Relaxed structures: R3m GeTe(11-20) on P-3m1 SnSe2(0001)

4 cells of GeTe(11-20) on 8 of SnSe2(0001), with [1-102] along [11-20]; the film is strained by +3.0% and −4.6% in the plane and −0.8% along its normal. The learned potential PET-MAD placed the film on the substrate, for up to three pairs of terminations. DFT then relaxed up to 6 Å on each side of the interface, with the rest of the substrate held and the rest of the film rigid, and the same atoms of each slab alone.

The interface (44 Ge, 64 Se, 32 Sn and 44 Te atoms), relaxed in r2SCAN+rVV10:
184
Lattice="-7.669 0 0 3.8345 -13.2831 0 0 0 60.48" pbc="T T F"
Se -1.91 -12.171 7.459
Se 1.925 -12.171 7.459
Se -3.827 -8.85 7.459
Se 0.007 -8.85 7.459
Se -5.744 -5.529 7.459
Se -1.91 -5.529 7.459
Se -3.827 -2.209 7.459
Se 0.007 -2.209 7.459
Sn -3.827 -13.28 9.027
Sn 0.008 -13.28 9.027
Sn -1.909 -9.959 9.027
Sn 1.925 -9.959 9.027
Sn -3.827 -6.638 9.027
Sn 0.008 -6.638 9.027
Sn -5.744 -3.318 9.027
Sn -1.909 -3.318 9.027
Se -3.83 -11.066 10.601
Se 0.005 -11.066 10.601
Se -1.912 -7.746 10.601
Se 1.922 -7.746 10.601
Se -3.83 -4.425 10.601
Se 0.005 -4.425 10.601
Se -5.747 -1.104 10.601
Se -1.912 -1.104 10.601
Se -1.917 -12.176 13.634
Se 1.917 -12.176 13.634
Se -3.834 -8.855 13.634
Se 0 -8.855 13.634
Se -5.752 -5.535 13.634
Se -1.917 -5.535 13.634
Se -3.834 -2.214 13.634
Se 0 -2.214 13.634
Sn -1.917 -9.962 15.209
Sn 1.917 -9.962 15.209
Sn -3.834 -6.642 15.209
Sn 0 -6.642 15.209
Sn -5.752 -3.321 15.209
Sn -1.917 -3.321 15.209
Sn -3.834 0 15.209
Sn 0 0 15.209
Se -3.834 -11.069 16.785
Se 0 -11.069 16.785
Se -1.917 -7.748 16.785
Se 1.917 -7.748 16.785
Se -3.834 -4.428 16.785
Se 0 -4.428 16.785
Se -5.752 -1.107 16.785
Se -1.917 -1.107 16.785
Se -1.917 -12.176 19.854
Se 1.917 -12.176 19.854
Se -3.834 -8.855 19.854
Se 0 -8.855 19.854
Se -5.752 -5.535 19.854
Se -1.917 -5.535 19.854
Se -3.834 -2.214 19.854
Se 0 -2.214 19.854
Sn -1.917 -9.962 21.43
Sn 1.917 -9.962 21.43
Sn -3.834 -6.642 21.43
Sn 0 -6.642 21.43
Sn -5.752 -3.321 21.43
Sn -1.917 -3.321 21.43
Sn -3.834 0 21.43
Sn 0 0 21.43
Se -3.834 -11.069 23.005
Se 0 -11.069 23.005
Se -1.917 -7.748 23.005
Se 1.917 -7.748 23.005
Se -3.834 -4.428 23.005
Se 0 -4.428 23.005
Se -5.752 -1.107 23.005
Se -1.917 -1.107 23.005
Se -3.832 -8.853 26.047
Se -5.769 -5.534 26.034
Se -1.911 -5.523 25.988
Se -3.87 -2.198 26.017
Se 0.005 -2.177 25.99
Se 1.892 -12.165 26.051
Se -1.919 -12.139 26.053
Se -0.008 -8.851 26.072
Sn -1.92 -3.305 27.537
Sn -0.019 -13.275 27.616
Sn 3.821 -13.274 27.597
Sn 1.928 -9.95 27.624
Sn -3.813 -6.625 27.576
Sn -0.014 -6.612 27.607
Sn -5.775 -3.301 27.585
Sn -1.924 -9.945 27.654
Se -3.834 -11.069 29.211
Se 0.005 -11.049 29.242
Se -1.897 -7.683 29.202
Se 1.939 -7.733 29.21
Se -3.832 -4.446 29.165
Se -0.024 -4.354 29.166
Se -5.787 -1.071 29.198
Se -1.941 -1.147 29.171
Te 2.203 -12.691 32.249
Te -2.601 -9.454 32.25
Ge -5.298 -7.734 32.329
Te 0.264 -6.131 32.256
Ge -2.455 -4.382 32.29
Te -4.507 -2.719 32.252
Ge -0.495 -11.077 32.402
Ge -7.24 -1.084 32.359
Ge -4.247 -11.156 34.116
Ge -1.376 -7.856 34.091
Ge -6.2 -4.553 34.119
Ge -3.314 -1.207 34.147
Te -1.715 -12.824 34.232
Te 1.21 -9.459 34.221
Te -3.567 -6.116 34.174
Te -0.739 -2.838 34.189
Te 2.183 -12.76 36.377
Ge -0.642 -11.271 36.411
Te -2.609 -9.442 36.372
Ge 2.25 -7.95 36.415
Te 0.275 -6.12 36.36
Ge -2.548 -4.627 36.404
Te -4.522 -2.799 36.367
Ge 0.313 -1.306 36.403
Te -1.71 -12.828 38.444
Ge -4.402 -11.305 38.443
Te 1.166 -9.508 38.444
Ge -1.526 -7.984 38.443
Te -3.627 -6.187 38.444
Ge -6.32 -4.664 38.443
Te -0.751 -2.866 38.444
Ge -3.444 -1.343 38.443
Te 2.125 -12.828 40.516
Ge -0.568 -11.305 40.515
Te -2.669 -9.508 40.516
Ge -5.361 -7.984 40.515
Te 0.207 -6.187 40.516
Ge -2.485 -4.664 40.515
Te -4.586 -2.866 40.516
Ge -7.278 -1.343 40.515
Te -1.71 -12.828 42.589
Ge -4.402 -11.305 42.588
Te 1.166 -9.508 42.589
Ge -1.526 -7.984 42.588
Te -3.627 -6.187 42.589
Ge -6.32 -4.664 42.588
Te -0.751 -2.866 42.589
Ge -3.444 -1.343 42.588
Te 2.125 -12.828 44.662
Ge -0.568 -11.305 44.661
Te -2.669 -9.508 44.662
Ge -5.361 -7.984 44.661
Te 0.207 -6.187 44.662
Ge -2.485 -4.664 44.661
Te -4.586 -2.866 44.662
Ge -7.278 -1.343 44.661
Te -1.71 -12.828 46.734
Ge -4.402 -11.305 46.733
Te 1.166 -9.508 46.734
Ge -1.526 -7.984 46.733
Te -3.627 -6.187 46.734
Ge -6.32 -4.664 46.733
Te -0.751 -2.866 46.734
Ge -3.444 -1.343 46.733
Ge -0.603 -11.247 48.708
Ge 2.273 -7.926 48.708
Ge -2.52 -4.605 48.708
Ge 0.356 -1.284 48.708
Te 2.184 -12.771 48.829
Te -2.609 -9.45 48.829
Te 0.267 -6.129 48.829
Te -4.527 -2.808 48.829
Te -1.656 -12.795 50.897
Te 1.22 -9.475 50.897
Te -3.573 -6.154 50.897
Te -0.697 -2.833 50.897
Ge -4.251 -11.206 51.135
Ge -1.375 -7.885 51.135
Ge -6.168 -4.564 51.135
Ge -3.293 -1.244 51.135
Ge -0.458 -11.063 52.688
Ge -5.251 -7.742 52.688
Ge -2.375 -4.422 52.688
Ge -7.168 -1.101 52.688
Te 2.21 -12.776 53.03
Te -2.583 -9.456 53.03
Te 0.293 -6.135 53.03
Te -4.5 -2.814 53.03

The strained slab of R3m GeTe(11-20) alone (44 Ge and 44 Te atoms), relaxed in r2SCAN+rVV10:
88
Lattice="-7.669 0 0 3.8345 -13.2831 0 0 0 34.56" pbc="T T F"
Te 2.305 -12.731 6.85
Te -2.488 -9.412 6.847
Te 0.388 -6.092 6.849
Te -4.405 -2.769 6.85
Ge -0.405 -11.016 7.142
Ge -5.198 -7.696 7.143
Ge -2.322 -4.374 7.144
Ge -7.116 -1.054 7.144
Ge -4.194 -11.162 8.759
Ge -1.319 -7.843 8.758
Ge -6.112 -4.523 8.759
Ge -3.234 -1.2 8.759
Te -1.601 -12.762 8.94
Te 1.274 -9.442 8.94
Te -3.518 -6.121 8.94
Te -0.642 -2.8 8.941
Te 2.252 -12.716 11.027
Te -2.542 -9.396 11.027
Te 0.334 -6.076 11.027
Te -4.458 -2.755 11.027
Ge -0.572 -11.212 11.149
Ge -5.365 -7.892 11.149
Ge -2.489 -4.571 11.149
Ge -7.282 -1.249 11.149
Te -1.667 -12.786 13.141
Ge -4.359 -11.263 13.14
Te 1.209 -9.466 13.141
Ge -1.483 -7.942 13.14
Te -3.584 -6.145 13.141
Ge -6.276 -4.622 13.14
Te -0.708 -2.824 13.141
Ge -3.4 -1.301 13.14
Te 2.168 -12.786 15.213
Ge -0.524 -11.263 15.213
Te -2.625 -9.466 15.213
Ge -5.318 -7.942 15.213
Te 0.251 -6.145 15.213
Ge -2.442 -4.622 15.213
Te -4.543 -2.824 15.213
Ge -7.235 -1.301 15.213
Te -1.667 -12.786 17.286
Ge -4.359 -11.263 17.285
Te 1.209 -9.466 17.286
Ge -1.483 -7.942 17.285
Te -3.584 -6.145 17.286
Ge -6.276 -4.622 17.285
Te -0.708 -2.824 17.286
Ge -3.4 -1.301 17.285
Te 2.168 -12.786 19.359
Ge -0.524 -11.263 19.358
Te -2.625 -9.466 19.359
Ge -5.318 -7.942 19.358
Te 0.251 -6.145 19.359
Ge -2.442 -4.622 19.358
Te -4.543 -2.824 19.359
Ge -7.235 -1.301 19.358
Te -1.667 -12.786 21.431
Ge -4.359 -11.263 21.43
Te 1.209 -9.466 21.431
Ge -1.483 -7.942 21.43
Te -3.584 -6.145 21.431
Ge -6.276 -4.622 21.43
Te -0.708 -2.824 21.431
Ge -3.4 -1.301 21.43
Ge -0.559 -11.205 23.405
Ge -5.353 -7.884 23.405
Ge -2.477 -4.563 23.405
Ge -7.27 -1.242 23.405
Te 2.227 -12.729 23.526
Te -2.566 -9.408 23.526
Te 0.31 -6.087 23.526
Te -4.483 -2.766 23.526
Te -1.612 -12.753 25.594
Te 1.264 -9.432 25.594
Te -3.53 -6.112 25.594
Te -0.654 -2.791 25.594
Ge -4.208 -11.164 25.833
Ge -1.332 -7.843 25.833
Ge -6.125 -4.522 25.833
Ge -3.249 -1.202 25.833
Ge -0.414 -11.021 27.385
Ge -5.207 -7.7 27.385
Ge -2.331 -4.38 27.385
Ge -7.125 -1.059 27.385
Te 2.253 -12.734 27.727
Te -2.54 -9.414 27.727
Te 0.336 -6.093 27.727
Te -4.457 -2.772 27.727
